Relaxed structures: P-6m2 MoP(10-10) on P63/mmc Nb2AlC(0001)

5 cells of MoP(10-10) on 6 of Nb2AlC(0001), with [0001] along [11-20]; the film is strained by −0.4% and −2.6% in the plane and +1.2% along its normal. The learned potential PET-MAD placed the film on the substrate, for up to three pairs of terminations. DFT then relaxed up to 6 Å on each side of the interface, with the rest of the substrate held and the rest of the film rigid, and the same atoms of each slab alone.

The interface (12 Al, 12 C, 25 Mo, 24 Nb and 25 P atoms), relaxed in r2SCAN+rVV10:
98
Lattice="3.0966 0 0 0 16.0904 0 0 0 40.32" pbc="T T F"
Al 0.005 1.786 7.26
Al 1.553 4.467 7.26
Al 0.005 7.149 7.26
Al 1.553 9.831 7.26
Al 0.005 12.512 7.26
Al 1.553 15.194 7.26
Nb 1.547 0.892 9.475
Nb 3.095 3.574 9.475
Nb 1.547 6.255 9.475
Nb 3.095 8.937 9.475
Nb 1.547 11.619 9.475
Nb 3.095 14.3 9.475
C 3.096 0 10.712
C 1.547 2.682 10.712
C 3.096 5.364 10.712
C 1.547 8.045 10.712
C 3.096 10.727 10.712
C 1.547 13.409 10.712
Nb 0 1.788 11.965
Nb 1.548 4.47 11.965
Nb 0 7.151 11.965
Nb 1.548 9.833 11.965
Nb 0 12.515 11.965
Nb 1.548 15.196 11.965
Al 1.548 0.894 14.195
Al 0 3.576 14.195
Al 1.548 6.257 14.195
Al 0 8.939 14.195
Al 1.548 11.621 14.195
Al 0 14.303 14.195
Nb 0.001 1.82 16.436
Nb 1.549 9.833 16.443
Nb 0.001 12.509 16.388
Nb 1.549 15.197 16.38
Nb 1.549 4.495 16.513
Nb 0.001 7.163 16.51
C 0.001 0.007 17.602
C 1.549 13.438 17.588
C 1.549 2.655 17.711
C 1.549 8.09 17.727
C 0.001 10.727 17.683
C 0.001 5.343 17.792
Nb 1.549 0.81 18.825
Nb 1.549 11.69 18.813
Nb 0.001 14.325 18.898
Nb 0.001 3.541 18.991
Nb 1.549 6.285 19.005
Nb 0.001 8.971 19.001
P 1.549 4.529 20.94
P 1.549 14.268 20.908
P 1.549 7.912 20.971
P 1.549 1.569 21.093
P 1.549 10.849 21.057
Mo 0.001 6.215 21.918
Mo 0.001 12.617 21.878
Mo 0.001 15.907 21.899
Mo 0.001 3.089 22.124
Mo 0.001 9.362 22.126
P 1.549 6.22 23.807
P 1.549 12.669 23.768
P 1.549 15.86 23.79
P 1.549 3.008 23.967
P 1.549 9.44 23.974
Mo 0.001 1.368 24.813
Mo 0.001 4.643 24.822
Mo 0.001 7.8 24.823
Mo 0.001 11.082 24.81
Mo 0.001 14.262 24.781
P 1.549 1.396 26.692
P 1.549 4.614 26.692
P 1.549 7.832 26.692
P 1.549 11.05 26.692
P 1.549 14.268 26.692
Mo 0.001 3.005 27.643
Mo 0.001 6.223 27.643
Mo 0.001 9.441 27.643
Mo 0.001 12.659 27.643
Mo 0.001 15.877 27.643
P 1.548 3.007 29.52
P 1.548 6.225 29.52
P 1.548 9.443 29.52
P 1.548 12.661 29.52
P 1.548 15.879 29.52
Mo 0.001 1.396 30.469
Mo 0.001 4.614 30.469
Mo 0.001 7.832 30.469
Mo 0.001 11.05 30.469
Mo 0.001 14.268 30.469
P 1.549 1.393 32.377
P 1.549 4.611 32.377
P 1.549 7.829 32.377
P 1.549 11.047 32.377
P 1.549 14.265 32.377
Mo 0.001 3.003 33.123
Mo 0.001 6.221 33.123
Mo 0.001 9.439 33.123
Mo 0.001 12.657 33.123
Mo 0.001 15.875 33.123

The strained slab of P-6m2 MoP(10-10) alone (25 Mo and 25 P atoms), relaxed in r2SCAN+rVV10:
50
Lattice="3.0966 0 0 0 16.0904 0 0 0 25.6" pbc="T T F"
P 1.551 1.426 6.668
P 1.551 4.644 6.668
P 1.551 7.862 6.668
P 1.551 11.08 6.668
P 1.551 14.298 6.668
Mo 0.003 3.035 7.745
Mo 0.003 6.253 7.745
Mo 0.003 9.471 7.745
Mo 0.003 12.689 7.745
Mo 0.003 15.907 7.745
P 1.551 3.035 9.58
P 1.551 6.253 9.58
P 1.551 9.471 9.58
P 1.551 12.689 9.58
P 1.551 15.907 9.58
Mo 0.003 1.426 10.535
Mo 0.003 4.644 10.535
Mo 0.003 7.862 10.535
Mo 0.003 11.08 10.535
Mo 0.003 14.298 10.535
P 1.551 1.426 12.411
P 1.551 4.644 12.411
P 1.551 7.862 12.411
P 1.551 11.08 12.411
P 1.551 14.298 12.411
Mo 0.003 3.035 13.361
Mo 0.003 6.253 13.361
Mo 0.003 9.471 13.361
Mo 0.003 12.689 13.361
Mo 0.003 15.907 13.361
P 1.549 3.037 15.239
P 1.549 6.255 15.239
P 1.549 9.473 15.239
P 1.549 12.691 15.239
P 1.549 15.909 15.239
Mo 0.002 1.426 16.188
Mo 0.002 4.644 16.188
Mo 0.002 7.862 16.188
Mo 0.002 11.08 16.188
Mo 0.002 14.298 16.188
P 1.551 1.423 18.096
P 1.551 4.641 18.096
P 1.551 7.859 18.096
P 1.551 11.077 18.096
P 1.551 14.295 18.096
Mo 0.003 3.033 18.841
Mo 0.003 6.251 18.841
Mo 0.003 9.469 18.841
Mo 0.003 12.687 18.841
Mo 0.003 15.905 18.841
